Relaxed structures: P63/mmc Zr3Al3C5(0001) on Fm-3m CrN(100)

7 cells of Zr3Al3C5(0001) on 4 of CrN(100), with [1-100] along [011]; the film is strained by +3.1% and −1.5% in the plane and −0.3% along its normal. The learned potential PET-MAD placed the film on the substrate, for up to three pairs of terminations. DFT then relaxed up to 6 Å on each side of the interface, with the rest of the substrate held and the rest of the film rigid, and the same atoms of each slab alone.

The strained slab of P63/mmc Zr3Al3C5(0001) alone (21 Al, 35 C and 21 Zr atoms), relaxed in r2SCAN+rVV10:
77
Lattice="-5.9706 0 0 -2.9853 -11.531 0 0 0 25.6" pbc="T T F"
Al -7.713 -9.908 6.837
Al -4.727 -8.261 6.837
Al -1.741 -6.614 6.837
Al -4.727 -4.966 6.837
Al -1.742 -3.319 6.837
Al -4.727 -1.672 6.837
Al -1.742 -0.024 6.837
C -5.741 -9.909 7.329
C -2.755 -8.261 7.33
C -5.74 -6.614 7.33
C -2.755 -4.967 7.329
C -5.741 -3.319 7.329
C -2.755 -1.672 7.33
C -5.74 -0.025 7.329
Zr -3.691 -9.908 9.07
Zr -6.676 -8.261 9.07
Zr -3.691 -6.613 9.07
Zr -6.676 -4.966 9.07
Zr -3.691 -3.319 9.07
Zr -0.706 -1.671 9.07
Zr -3.691 -0.024 9.07
C -7.69 -9.908 10.266
C -4.704 -8.261 10.266
C -1.719 -6.613 10.266
C -4.704 -4.966 10.266
C -1.719 -3.319 10.266
C -4.704 -1.672 10.266
C -1.719 -0.024 10.266
Zr -5.698 -9.908 11.663
Zr -2.713 -8.261 11.663
Zr -5.698 -6.613 11.663
Zr -2.713 -4.966 11.663
Zr -5.698 -3.319 11.663
Zr -2.713 -1.672 11.663
Zr -5.698 -0.024 11.663
C -3.701 -9.909 13.048
C -6.687 -8.262 13.048
C -3.701 -6.615 13.048
C -6.686 -4.968 13.048
C -3.701 -3.32 13.048
C -0.716 -1.673 13.048
C -3.701 -0.026 13.048
Zr -7.695 -9.908 14.293
Zr -4.71 -8.261 14.293
Zr -1.725 -6.614 14.293
Zr -4.71 -4.966 14.293
Zr -1.725 -3.319 14.293
Zr -4.71 -1.672 14.293
Zr -1.725 -0.025 14.293
C -5.686 -9.909 15.72
C -2.7 -8.261 15.72
C -5.686 -6.614 15.72
C -2.7 -4.967 15.72
C -5.686 -3.319 15.72
C -2.7 -1.672 15.72
C -5.686 -0.025 15.72
Al -3.696 -9.908 16.591
Al -6.681 -8.261 16.591
Al -3.696 -6.614 16.591
Al -6.681 -4.966 16.591
Al -3.696 -3.319 16.591
Al -0.711 -1.672 16.591
Al -3.696 -0.025 16.591
C -3.713 -9.909 18.558
C -6.698 -8.262 18.558
C -3.713 -6.615 18.558
C -6.698 -4.968 18.558
C -3.713 -3.32 18.558
C -0.727 -1.673 18.558
C -3.713 -0.026 18.558
Al -5.667 -9.909 18.747
Al -2.682 -8.262 18.747
Al -5.667 -6.615 18.747
Al -2.682 -4.968 18.747
Al -5.667 -3.32 18.747
Al -2.682 -1.673 18.747
Al -5.667 -0.026 18.747

The interface (21 Al, 35 C, 88 Cr, 88 N and 21 Zr atoms), relaxed in r2SCAN+rVV10:
253
Lattice="-5.9706 0 0 -2.9853 -11.531 0 0 0 48" pbc="T T F"
N -7.463 -11.133 6.569
N -4.478 -11.133 6.569
Cr -5.971 -9.692 6.569
Cr -2.985 -9.692 6.569
N -7.463 -8.251 6.569
N -4.478 -8.251 6.569
Cr -5.971 -6.809 6.569
Cr -2.985 -6.809 6.569
N -4.478 -5.368 6.569
N -1.493 -5.368 6.569
Cr -5.971 -3.927 6.569
Cr -2.985 -3.927 6.569
N -4.478 -2.485 6.569
N -1.493 -2.485 6.569
Cr -5.971 -1.044 6.569
Cr -2.985 -1.044 6.569
Cr -7.463 -11.029 8.642
Cr -4.478 -11.029 8.642
N -5.971 -9.588 8.642
N -2.985 -9.588 8.642
Cr -7.463 -8.146 8.642
Cr -4.478 -8.146 8.642
N -5.971 -6.705 8.642
N -2.985 -6.705 8.642
Cr -4.478 -5.264 8.642
Cr -1.493 -5.264 8.642
N -5.971 -3.822 8.642
N -2.985 -3.822 8.642
Cr -4.478 -2.381 8.642
Cr -1.493 -2.381 8.642
N -5.971 -0.94 8.642
N -2.985 -0.94 8.642
N -7.463 -10.925 10.714
N -4.478 -10.925 10.714
Cr -5.971 -9.483 10.714
Cr -2.985 -9.483 10.714
N -7.463 -8.042 10.714
N -4.478 -8.042 10.714
Cr -5.971 -6.601 10.714
Cr -2.985 -6.601 10.714
N -4.478 -5.159 10.714
N -1.493 -5.159 10.714
Cr -5.971 -3.718 10.714
Cr -2.985 -3.718 10.714
N -4.478 -2.276 10.714
N -1.493 -2.276 10.714
Cr -5.971 -0.835 10.714
Cr -2.985 -0.835 10.714
Cr -7.463 -10.82 12.786
Cr -4.478 -10.82 12.786
N -5.971 -9.379 12.786
N -2.985 -9.379 12.786
Cr -7.463 -7.938 12.786
Cr -4.478 -7.938 12.786
N -5.971 -6.496 12.786
N -2.985 -6.496 12.786
Cr -4.478 -5.055 12.786
Cr -1.493 -5.055 12.786
N -5.971 -3.614 12.786
N -2.985 -3.614 12.786
Cr -4.478 -2.172 12.786
Cr -1.493 -2.172 12.786
N -5.971 -0.731 12.786
N -2.985 -0.731 12.786
N -7.463 -10.716 14.859
N -4.478 -10.716 14.859
Cr -5.971 -9.275 14.859
Cr -2.985 -9.275 14.859
N -7.463 -7.833 14.859
N -4.478 -7.833 14.859
Cr -5.971 -6.392 14.859
Cr -2.985 -6.392 14.859
N -4.478 -4.95 14.859
N -1.493 -4.95 14.859
Cr -5.971 -3.509 14.859
Cr -2.985 -3.509 14.859
N -4.478 -2.068 14.859
N -1.493 -2.068 14.859
Cr -5.971 -0.626 14.859
Cr -2.985 -0.626 14.859
Cr -7.463 -10.612 16.931
Cr -4.478 -10.612 16.931
N -5.971 -9.17 16.931
N -2.985 -9.17 16.931
Cr -7.463 -7.729 16.931
Cr -4.478 -7.729 16.931
N -5.971 -6.287 16.931
N -2.985 -6.287 16.931
Cr -4.478 -4.846 16.931
Cr -1.493 -4.846 16.931
N -5.971 -3.405 16.931
N -2.985 -3.405 16.931
Cr -4.478 -1.963 16.931
Cr -1.493 -1.963 16.931
N -5.971 -0.522 16.931
N -2.985 -0.522 16.931
N -7.463 -10.507 19.003
N -4.478 -10.507 19.003
Cr -5.971 -9.066 19.003
Cr -2.985 -9.066 19.003
N -7.463 -7.624 19.003
N -4.478 -7.624 19.003
Cr -5.971 -6.183 19.003
Cr -2.985 -6.183 19.003
N -4.478 -4.742 19.003
N -1.493 -4.742 19.003
Cr -5.971 -3.3 19.003
Cr -2.985 -3.3 19.003
N -4.478 -1.859 19.003
N -1.493 -1.859 19.003
Cr -5.971 -0.418 19.003
Cr -2.985 -0.418 19.003
Cr -7.463 -10.403 21.076
Cr -4.478 -10.403 21.076
N -5.971 -8.961 21.076
N -2.985 -8.961 21.076
Cr -7.463 -7.52 21.076
Cr -4.478 -7.52 21.076
N -5.971 -6.079 21.076
N -2.985 -6.079 21.076
Cr -4.478 -4.637 21.076
Cr -1.493 -4.637 21.076
N -5.971 -3.196 21.076
N -2.985 -3.196 21.076
Cr -4.478 -1.755 21.076
Cr -1.493 -1.755 21.076
N -5.971 -0.313 21.076
N -2.985 -0.313 21.076
N -7.462 -10.298 23.134
N -4.479 -10.298 23.111
N -7.463 -7.417 23.137
N -4.478 -7.417 23.14
N -4.478 -4.535 23.137
N -1.494 -4.536 23.109
Cr -5.971 -3.108 23.147
Cr -2.986 -3.102 23.145
N -4.477 -1.651 23.129
N -1.494 -1.651 23.094
Cr -5.971 -0.214 23.146
Cr -2.986 -0.216 23.145
Cr -5.971 -8.867 23.164
Cr -2.985 -8.86 23.16
Cr -5.97 -5.991 23.161
Cr -2.986 -5.984 23.161
Cr -7.476 -10.191 25.232
Cr -4.469 -10.205 25.209
N -5.978 -8.753 25.23
N -2.984 -8.747 25.221
N -5.969 -5.872 25.224
N -2.994 -5.867 25.23
Cr -4.487 -4.442 25.237
Cr -1.486 -4.429 25.213
N -5.967 -2.986 25.195
N -2.995 -2.988 25.215
Cr -4.499 -1.549 25.21
Cr -1.475 -1.547 25.176
N -5.967 -0.098 25.192
N -2.996 -0.103 25.217
Cr -7.469 -7.303 25.258
Cr -4.48 -7.335 25.257
N -1.455 -1.444 27.119
N -4.464 -10.145 27.176
N -1.476 -4.273 27.176
Cr -2.954 -2.782 27.232
Cr -2.955 -0.105 27.244
Cr -2.997 -11.511 27.331
N -7.482 -10.089 27.278
Cr -5.929 -8.822 27.323
Cr -2.959 -8.57 27.324
N -4.498 -7.276 27.291
N -7.48 -7.142 27.291
Cr -5.947 -5.846 27.336
Cr -2.945 -5.6 27.304
N -4.499 -4.331 27.279
Cr -5.984 -2.913 27.336
N -4.511 -1.447 27.254
Al -7.661 -9.795 29.301
Al -4.673 -4.625 29.3
Al -4.695 -1.446 29.27
Al -4.669 -7.844 29.354
Al -7.656 -6.571 29.359
C -2.76 -1.44 29.533
C -8.748 -11.383 29.561
Al -4.709 -11.234 29.606
C -5.744 -9.528 29.562
C -2.769 -8.178 29.574
C -5.756 -6.238 29.575
C -2.757 -4.886 29.561
Al -1.725 -3.179 29.612
C -5.764 -3.037 29.562
Al -8.704 -11.346 31.519
Al -5.785 -9.577 31.525
Al -2.776 -8.092 31.523
Al -5.761 -6.324 31.523
Al -2.8 -4.838 31.526
Al -5.718 -3.072 31.519
Al -2.815 -1.441 31.53
C -4.777 -11.303 32.257
C -1.792 -3.113 32.256
C -7.755 -9.693 32.382
C -4.772 -7.998 32.369
C -1.787 -6.419 32.368
C -4.77 -4.724 32.382
C -4.769 -1.443 32.383
Zr -6.794 -11.317 33.813
Zr -3.801 -9.674 33.805
Zr -6.79 -8.022 33.814
Zr -3.805 -6.389 33.814
Zr -6.786 -4.737 33.805
Zr -3.808 -3.094 33.813
Zr -0.81 -1.44 33.801
C -8.768 -11.325 35.091
C -5.783 -9.678 35.091
C -2.797 -8.031 35.091
C -5.782 -6.383 35.091
C -2.797 -4.736 35.091
C -5.782 -3.089 35.091
C -2.797 -1.442 35.091
Zr -4.782 -11.325 36.473
Zr -7.767 -9.678 36.473
Zr -4.782 -8.031 36.473
Zr -1.797 -6.383 36.473
Zr -4.782 -4.736 36.473
Zr -1.797 -3.089 36.473
Zr -4.782 -1.442 36.473
C -6.771 -11.326 37.868
C -3.785 -9.679 37.868
C -6.771 -8.031 37.868
C -3.785 -6.384 37.868
C -6.771 -4.737 37.868
C -3.785 -3.09 37.868
C -0.8 -1.442 37.868
Zr -8.744 -11.325 39.066
Zr -5.758 -9.678 39.066
Zr -2.773 -8.031 39.066
Zr -5.758 -6.383 39.066
Zr -2.773 -4.736 39.066
Zr -5.758 -3.089 39.066
Zr -2.773 -1.442 39.066
C -4.816 -11.323 40.852
C -7.801 -9.676 40.852
C -4.816 -8.029 40.852
C -1.83 -6.381 40.852
C -4.816 -4.734 40.852
C -1.83 -3.087 40.852
C -4.816 -1.44 40.852
Al -6.783 -11.323 41.275
Al -3.798 -9.675 41.275
Al -6.783 -8.028 41.275
Al -3.798 -6.381 41.275
Al -6.783 -4.734 41.275
Al -3.798 -3.086 41.275
Al -0.813 -1.439 41.275

The strained slab of P63/mmc Zr3Al3C5(0001) alone (21 Al, 35 C and 21 Zr atoms), relaxed in r2SCAN+rVV10:
77
Lattice="-5.9706 0 0 -2.9853 -11.531 0 0 0 25.6" pbc="T T F"
Al -4.721 -11.328 6.834
Al -7.706 -9.68 6.834
Al -4.721 -8.033 6.834
Al -1.736 -6.386 6.834
Al -4.721 -4.739 6.834
Al -1.735 -3.091 6.834
Al -4.721 -1.443 6.834
C -8.745 -11.325 7.02
C -5.76 -9.678 7.019
C -2.775 -8.031 7.019
C -5.76 -6.384 7.019
C -2.774 -4.736 7.02
C -5.759 -3.089 7.019
C -2.774 -1.442 7.019
Al -8.723 -11.325 8.989
Al -5.738 -9.678 8.989
Al -2.753 -8.03 8.989
Al -5.738 -6.383 8.989
Al -2.752 -4.736 8.989
Al -5.738 -3.089 8.989
Al -2.753 -1.441 8.989
C -4.752 -11.325 9.862
C -7.737 -9.678 9.863
C -4.752 -8.03 9.863
C -1.766 -6.383 9.863
C -4.751 -4.736 9.863
C -1.766 -3.088 9.863
C -4.752 -1.441 9.862
Zr -6.763 -11.324 11.285
Zr -3.778 -9.677 11.285
Zr -6.764 -8.03 11.285
Zr -3.778 -6.383 11.285
Zr -6.763 -4.735 11.285
Zr -3.778 -3.088 11.285
Zr -0.793 -1.441 11.285
C -8.741 -11.325 12.587
C -5.756 -9.678 12.587
C -2.77 -8.03 12.587
C -5.756 -6.383 12.587
C -2.77 -4.736 12.587
C -5.756 -3.088 12.587
C -2.77 -1.441 12.587
Zr -4.755 -11.325 13.969
Zr -7.74 -9.678 13.969
Zr -4.755 -8.03 13.969
Zr -1.77 -6.383 13.969
Zr -4.755 -4.736 13.969
Zr -1.77 -3.088 13.969
Zr -4.755 -1.441 13.969
C -6.744 -11.326 15.365
C -3.759 -9.678 15.365
C -6.744 -8.031 15.365
C -3.759 -6.384 15.365
C -6.744 -4.737 15.365
C -3.759 -3.089 15.365
C -0.773 -1.442 15.365
Zr -8.717 -11.325 16.562
Zr -5.731 -9.678 16.562
Zr -2.746 -8.03 16.562
Zr -5.731 -6.383 16.562
Zr -2.746 -4.736 16.562
Zr -5.731 -3.088 16.562
Zr -2.746 -1.441 16.562
C -4.789 -11.323 18.348
C -7.774 -9.676 18.348
C -4.789 -8.028 18.348
C -1.804 -6.381 18.348
C -4.789 -4.734 18.348
C -1.804 -3.087 18.348
C -4.789 -1.439 18.348
Al -6.757 -11.322 18.771
Al -3.771 -9.675 18.771
Al -6.757 -8.028 18.771
Al -3.771 -6.38 18.771
Al -6.757 -4.733 18.771
Al -3.771 -3.086 18.771
Al -0.786 -1.439 18.771
